Relaxed structures from a DFT study of AlMe2Cl adsorbed on bare monoclinic HfO2(001)

They can include metastable forms and reference structures, such as a clean host or a free molecule. Learned potentials proposed many of the starting structures, and made any amorphous part.

A slab (1 Al, 2 C, 1 Cl, 6 H, 32 Hf and 64 O atoms), relaxed in r2SCAN+rVV10 with the first 24 atoms held:
106
Lattice="10.179 0 0 0 10.3684 0 0 0 31" pbc="T T F"
O 4.043 3.686 5
O 9.132 3.686 5
O 4.043 8.87 5
O 9.132 8.87 5
O 1.29 1.035 5.263
O 6.38 1.035 5.263
O 1.29 6.219 5.263
O 6.38 6.219 5.263
Hf 2.806 4.949 5.895
Hf 7.896 4.949 5.895
Hf 2.806 10.133 5.895
Hf 7.896 10.133 5.895
Hf 0.106 2.399 6.099
Hf 5.196 2.399 6.099
Hf 0.106 7.583 6.099
Hf 5.196 7.583 6.099
O 1.55 3.67 6.667
O 6.64 3.67 6.667
O 1.55 8.854 6.667
O 6.64 8.854 6.667
O 3.633 1.3 6.998
O 8.723 1.3 6.998
O 3.633 6.484 6.998
O 8.723 6.484 6.998
O 3.932 3.971 7.562
O 9.013 3.962 7.611
O 3.927 9.141 7.584
O 9.012 9.16 7.6
O 0.875 1.591 7.985
O 5.969 1.593 7.968
O 0.875 6.772 7.999
O 5.966 6.785 7.983
Hf 2.48 2.8 8.448
Hf 7.551 2.804 8.48
Hf 2.463 8 8.474
Hf 7.554 7.995 8.472
Hf 4.769 0.217 8.806
Hf 9.818 0.254 8.824
Hf 4.737 5.423 8.806
Hf 9.844 5.407 8.839
O 1.203 4.119 9.326
O 6.338 4.201 9.279
O 6.322 9.329 9.319
O 1.209 9.363 9.296
O 3.219 1.301 9.692
O 8.272 1.3 9.71
O 3.176 6.488 9.732
O 8.287 6.498 9.737
O 3.612 3.856 10.1
O 3.561 9.017 10.183
O 8.672 9.037 10.217
O 8.697 3.866 10.258
O 5.608 1.024 10.584
O 0.476 1.054 10.686
O 0.446 6.17 10.688
O 5.535 6.205 10.653
Hf 2.068 4.911 11.108
Hf 7.135 4.982 11.098
Hf 2.035 10.112 11.087
Hf 7.156 10.168 11.13
Hf 4.393 2.411 11.378
Hf 4.257 7.52 11.504
Hf 9.401 7.56 11.472
Hf 9.506 2.457 11.554
O 6.012 3.553 11.883
O 0.762 8.796 11.947
O 5.744 8.929 11.988
O 0.867 3.667 12.127
O 2.893 1.246 12.265
O 8.032 1.284 12.335
O 2.762 6.36 12.37
O 7.824 6.514 12.357
O 3.344 3.824 12.687
O 3.091 9.045 12.848
O 8.159 9.149 12.91
O 8.246 3.996 13.042
O 5.29 1.524 13.184
O 5.094 6.748 13.308
O 0.031 6.732 13.377
O 0.177 1.666 13.451
Hf 2.001 2.521 13.736
Hf 6.666 2.838 13.833
Hf 6.545 8.043 13.781
Hf 4.167 0.073 13.893
Hf 1.509 8.038 13.866
Hf 9.033 0.311 14.05
Hf 3.776 5.355 14.105
Hf 8.751 5.674 14.112
O 5.464 4.204 14.606
O 0.309 9.385 14.688
O 5.525 9.352 14.803
O 2.915 1.16 14.875
O 7.756 1.514 14.941
O 2.706 6.876 14.929
O 2.303 4.06 15.028
O 7.593 6.892 15.006
Cl 9.564 4.648 16.199
H 0.641 1.577 16.435
Al 1.662 3.97 16.703
C 1.166 2.15 17.209
H 2.028 1.543 17.494
H 2.204 6.32 17.561
C 2.386 5.302 17.911
H 3.471 5.191 18.013
H 0.487 2.193 18.067
H 1.965 5.205 18.915

A slab (1 Al, 2 C, 1 Cl, 6 H, 32 Hf and 64 O atoms), relaxed in r2SCAN+rVV10 with the first 24 atoms held:
106
Lattice="10.179 0 0 0 10.3684 0 0 0 31" pbc="T T F"
O 4.043 3.686 5
O 9.132 3.686 5
O 4.043 8.87 5
O 9.132 8.87 5
O 1.29 1.035 5.263
O 6.38 1.035 5.263
O 1.29 6.219 5.263
O 6.38 6.219 5.263
Hf 2.806 4.949 5.895
Hf 7.896 4.949 5.895
Hf 2.806 10.133 5.895
Hf 7.896 10.133 5.895
Hf 0.106 2.399 6.099
Hf 5.196 2.399 6.099
Hf 0.106 7.583 6.099
Hf 5.196 7.583 6.099
O 1.55 3.67 6.667
O 6.64 3.67 6.667
O 1.55 8.854 6.667
O 6.64 8.854 6.667
O 3.633 1.3 6.998
O 8.723 1.3 6.998
O 3.633 6.484 6.998
O 8.723 6.484 6.998
O 3.932 3.971 7.562
O 9.012 3.962 7.612
O 3.927 9.14 7.584
O 9.012 9.16 7.6
O 0.875 1.591 7.985
O 5.97 1.592 7.968
O 0.875 6.772 8
O 5.965 6.784 7.983
Hf 2.48 2.8 8.448
Hf 7.551 2.804 8.48
Hf 2.463 7.999 8.474
Hf 7.554 7.994 8.473
Hf 4.769 0.216 8.806
Hf 9.818 0.254 8.824
Hf 4.736 5.423 8.806
Hf 9.844 5.407 8.839
O 1.203 4.118 9.326
O 6.337 4.2 9.28
O 6.321 9.328 9.319
O 1.208 9.361 9.296
O 3.219 1.3 9.692
O 8.273 1.3 9.711
O 3.175 6.487 9.733
O 8.287 6.497 9.737
O 3.611 3.855 10.1
O 3.56 9.015 10.184
O 8.671 9.036 10.218
O 8.696 3.865 10.259
O 5.609 1.023 10.584
O 0.476 1.052 10.685
O 0.446 6.168 10.689
O 5.535 6.204 10.654
Hf 2.067 4.909 11.109
Hf 7.134 4.981 11.099
Hf 2.034 10.109 11.087
Hf 7.155 10.166 11.131
Hf 4.393 2.41 11.377
Hf 4.255 7.518 11.505
Hf 9.4 7.559 11.473
Hf 9.504 2.454 11.553
O 6.012 3.552 11.884
O 0.761 8.795 11.948
O 5.741 8.929 11.99
O 0.866 3.664 12.126
O 2.894 1.243 12.264
O 8.031 1.281 12.335
O 2.761 6.357 12.371
O 7.824 6.512 12.358
O 3.343 3.821 12.687
O 3.09 9.042 12.849
O 8.158 9.146 12.91
O 8.247 3.993 13.043
O 5.29 1.522 13.184
O 5.092 6.745 13.309
O 0.177 1.661 13.448
O 0.03 6.731 13.377
Hf 2.001 2.516 13.734
Hf 6.665 2.836 13.833
Hf 6.544 8.04 13.782
Hf 4.169 0.07 13.891
Hf 1.508 8.035 13.868
Hf 9.032 0.308 14.051
Hf 3.775 5.351 14.106
Hf 8.751 5.672 14.113
O 5.463 4.201 14.607
O 0.308 9.382 14.689
O 5.525 9.349 14.805
O 2.917 1.156 14.874
O 7.755 1.512 14.942
O 2.704 6.872 14.931
O 2.3 4.054 15.027
O 7.591 6.889 15.007
Cl 9.561 4.653 16.203
H 0.621 1.566 16.391
Al 1.653 3.95 16.698
C 1.137 2.128 17.179
H 1.989 1.512 17.473
H 2.244 6.283 17.563
C 2.389 5.262 17.92
H 0.442 2.168 18.024
H 3.468 5.119 18.046
H 1.945 5.182 18.915

A slab (1 Al, 2 C, 1 Cl, 6 H, 32 Hf and 64 O atoms), relaxed in r2SCAN+rVV10 with the first 24 atoms held:
106
Lattice="10.179 0 0 0 10.3684 0 0 0 31" pbc="T T F"
O 4.043 3.686 5
O 9.132 3.686 5
O 4.043 8.87 5
O 9.132 8.87 5
O 1.29 1.035 5.263
O 6.38 1.035 5.263
O 1.29 6.219 5.263
O 6.38 6.219 5.263
Hf 2.806 4.949 5.895
Hf 7.896 4.949 5.895
Hf 2.806 10.133 5.895
Hf 7.896 10.133 5.895
Hf 0.106 2.399 6.099
Hf 5.196 2.399 6.099
Hf 0.106 7.583 6.099
Hf 5.196 7.583 6.099
O 1.55 3.67 6.667
O 6.64 3.67 6.667
O 1.55 8.854 6.667
O 6.64 8.854 6.667
O 3.633 1.3 6.998
O 8.723 1.3 6.998
O 3.633 6.484 6.998
O 8.723 6.484 6.998
O 3.92 3.961 7.612
O 9.025 3.969 7.561
O 9.013 9.143 7.589
O 3.923 9.159 7.601
O 0.877 1.597 7.973
O 5.967 1.588 7.988
O 0.879 6.786 7.983
O 5.965 6.774 7.99
Hf 7.57 2.803 8.448
Hf 2.455 2.813 8.484
Hf 2.463 7.999 8.475
Hf 7.548 8.002 8.475
Hf 9.851 0.223 8.808
Hf 4.729 0.252 8.826
Hf 4.749 5.414 8.831
Hf 9.836 5.419 8.806
O 6.294 4.128 9.306
O 1.252 4.204 9.293
O 1.231 9.34 9.309
O 6.294 9.358 9.306
O 3.196 1.322 9.715
O 8.306 1.308 9.705
O 3.194 6.503 9.744
O 8.274 6.492 9.728
O 8.702 3.856 10.1
O 3.579 9.046 10.22
O 8.645 9.023 10.195
O 3.603 3.888 10.272
O 0.514 1.021 10.59
O 5.561 1.042 10.694
O 0.447 6.202 10.653
O 5.553 6.185 10.652
Hf 7.159 4.924 11.087
Hf 2.049 4.996 11.135
Hf 7.115 10.1 11.11
Hf 2.056 10.159 11.129
Hf 9.465 2.4 11.383
Hf 4.403 2.452 11.526
Hf 4.319 7.544 11.465
Hf 9.344 7.52 11.493
O 0.916 3.548 11.892
O 5.852 8.789 11.965
O 0.675 8.888 11.961
O 5.952 3.666 12.069
O 7.954 1.247 12.29
O 2.924 1.29 12.323
O 7.852 6.364 12.365
O 2.765 6.514 12.386
O 8.433 3.819 12.683
O 3.055 9.149 12.925
O 8.167 9.055 12.888
O 3.133 4.036 13.096
O 0.175 1.509 13.192
O 0.023 6.721 13.274
O 5.144 6.71 13.299
O 5.223 1.727 13.446
Hf 7.038 2.59 13.711
Hf 1.552 2.843 13.827
Hf 1.439 8.042 13.777
Hf 9.179 0.125 13.946
Hf 6.575 8.02 13.909
Hf 3.926 0.322 14.014
Hf 8.886 5.371 14.073
Hf 3.724 5.689 14.203
O 0.324 4.169 14.632
O 5.44 9.484 14.631
O 0.384 9.352 14.774
O 7.957 1.289 14.916
O 2.634 1.49 14.934
O 7.141 4.256 14.882
O 7.894 6.89 14.935
O 2.422 6.821 15.006
H 4.151 3.073 15.394
C 4.287 4.009 15.933
H 3.274 4.438 16.103
Al 6.165 4.883 16.226
Cl 5.231 6.928 16.249
H 4.454 3.685 16.974
C 6.97 4.527 17.948
H 7.234 3.471 18.06
H 7.896 5.098 18.066
H 6.322 4.8 18.785

A slab (32 Hf and 64 O atoms), relaxed in r2SCAN+rVV10 with the first 24 atoms held:
96
Lattice="10.179 0 0 0 10.3684 0 0 0 27" pbc="T T F"
O 4.043 3.686 5
O 9.132 3.686 5
O 4.043 8.87 5
O 9.132 8.87 5
O 1.29 1.035 5.263
O 6.38 1.035 5.263
O 1.29 6.219 5.263
O 6.38 6.219 5.263
Hf 2.806 4.949 5.895
Hf 7.896 4.949 5.895
Hf 2.806 10.133 5.895
Hf 7.896 10.133 5.895
Hf 0.106 2.399 6.099
Hf 5.196 2.399 6.099
Hf 0.106 7.583 6.099
Hf 5.196 7.583 6.099
O 1.55 3.67 6.667
O 6.64 3.67 6.667
O 1.55 8.854 6.667
O 6.64 8.854 6.667
O 3.633 1.3 6.998
O 8.723 1.3 6.998
O 3.633 6.484 6.998
O 8.723 6.484 6.998
O 3.931 3.971 7.551
O 9.012 3.963 7.618
O 3.926 9.14 7.588
O 9.012 9.162 7.601
O 0.874 1.594 7.986
O 5.97 1.59 7.971
O 0.872 6.778 8.001
O 5.964 6.784 7.982
Hf 2.481 2.801 8.448
Hf 7.557 2.793 8.476
Hf 2.459 8.007 8.483
Hf 7.554 7.994 8.468
Hf 4.771 0.212 8.814
Hf 9.823 0.255 8.829
Hf 4.714 5.43 8.791
Hf 9.848 5.411 8.846
O 1.213 4.132 9.319
O 6.327 4.2 9.261
O 6.325 9.325 9.319
O 1.215 9.369 9.299
O 3.217 1.298 9.698
O 8.278 1.305 9.712
O 3.163 6.484 9.737
O 8.28 6.503 9.74
O 3.624 3.851 10.08
O 3.568 9.013 10.194
O 8.678 9.042 10.218
O 8.687 3.869 10.279
O 5.608 1.011 10.594
O 5.518 6.203 10.645
O 0.48 1.053 10.687
O 0.448 6.184 10.687
Hf 7.094 4.974 11.041
Hf 2.088 4.918 11.107
Hf 2.057 10.131 11.095
Hf 7.148 10.151 11.142
Hf 4.389 2.411 11.388
Hf 4.252 7.515 11.538
Hf 9.425 7.585 11.466
Hf 9.504 2.437 11.566
O 6.059 3.533 11.898
O 0.766 8.812 11.94
O 5.77 8.887 11.995
O 0.86 3.673 12.085
O 8.032 1.247 12.337
O 2.902 1.251 12.279
O 2.731 6.379 12.395
O 7.851 6.457 12.356
O 3.374 3.84 12.635
O 3.092 9.073 12.855
O 8.155 9.108 12.933
O 5.281 1.509 13.194
O 8.295 3.92 13.188
O 5.086 6.752 13.323
O 0.045 6.743 13.385
O 0.15 1.692 13.457
Hf 1.971 2.628 13.748
Hf 6.494 8.06 13.829
Hf 4.094 0.135 13.939
Hf 6.631 2.829 13.871
Hf 1.524 8.058 13.873
Hf 9.03 0.314 14.048
Hf 8.716 5.704 13.995
Hf 3.683 5.338 14.171
O 5.414 4.178 14.63
O 0.312 9.403 14.69
O 5.474 9.374 14.815
O 2.871 1.248 14.913
O 2.153 4.202 14.859
O 7.748 1.502 14.963
O 7.593 6.843 15.019
O 2.728 6.968 14.962
